Relaxed surfaces of VTaC2 (R-3m)

Miller indices refer to the conventional cell with roughly a = 3.0 Å, c = 14.9 Å. A slab's termination, or an adsorbate's site, needn't be the most stable one. Unless it was free, the lattice is the bulk crystal's, which may come from another functional.

A (10-14) slab (12 C, 6 Ta and 6 V atoms), relaxed in r2SCAN:
24
Lattice="3.0691 0 0 0 6.0877 0 0 0 25.7921" pbc="T T F"
C 1.535 1.653 7.442
C 1.535 4.592 7.447
Ta 0 0.065 7.578
V 0 3.152 7.674
C 0 0.052 9.638
C 0 3.188 9.618
Ta 1.535 1.627 9.692
V 1.535 4.645 9.68
V 0 0.119 11.778
Ta 0 3.171 11.801
C 1.535 4.738 11.791
C 1.535 1.595 11.869
C 0 0.199 13.923
V 1.535 1.676 14.014
C 0 3.144 14.001
Ta 1.535 4.711 13.991
Ta 0 0.167 16.1
V 0 3.236 16.112
C 1.535 1.742 16.154
C 1.535 4.694 16.174
V 1.535 4.73 18.118
Ta 1.535 1.729 18.214
C 0 3.29 18.345
C 0 0.141 18.35
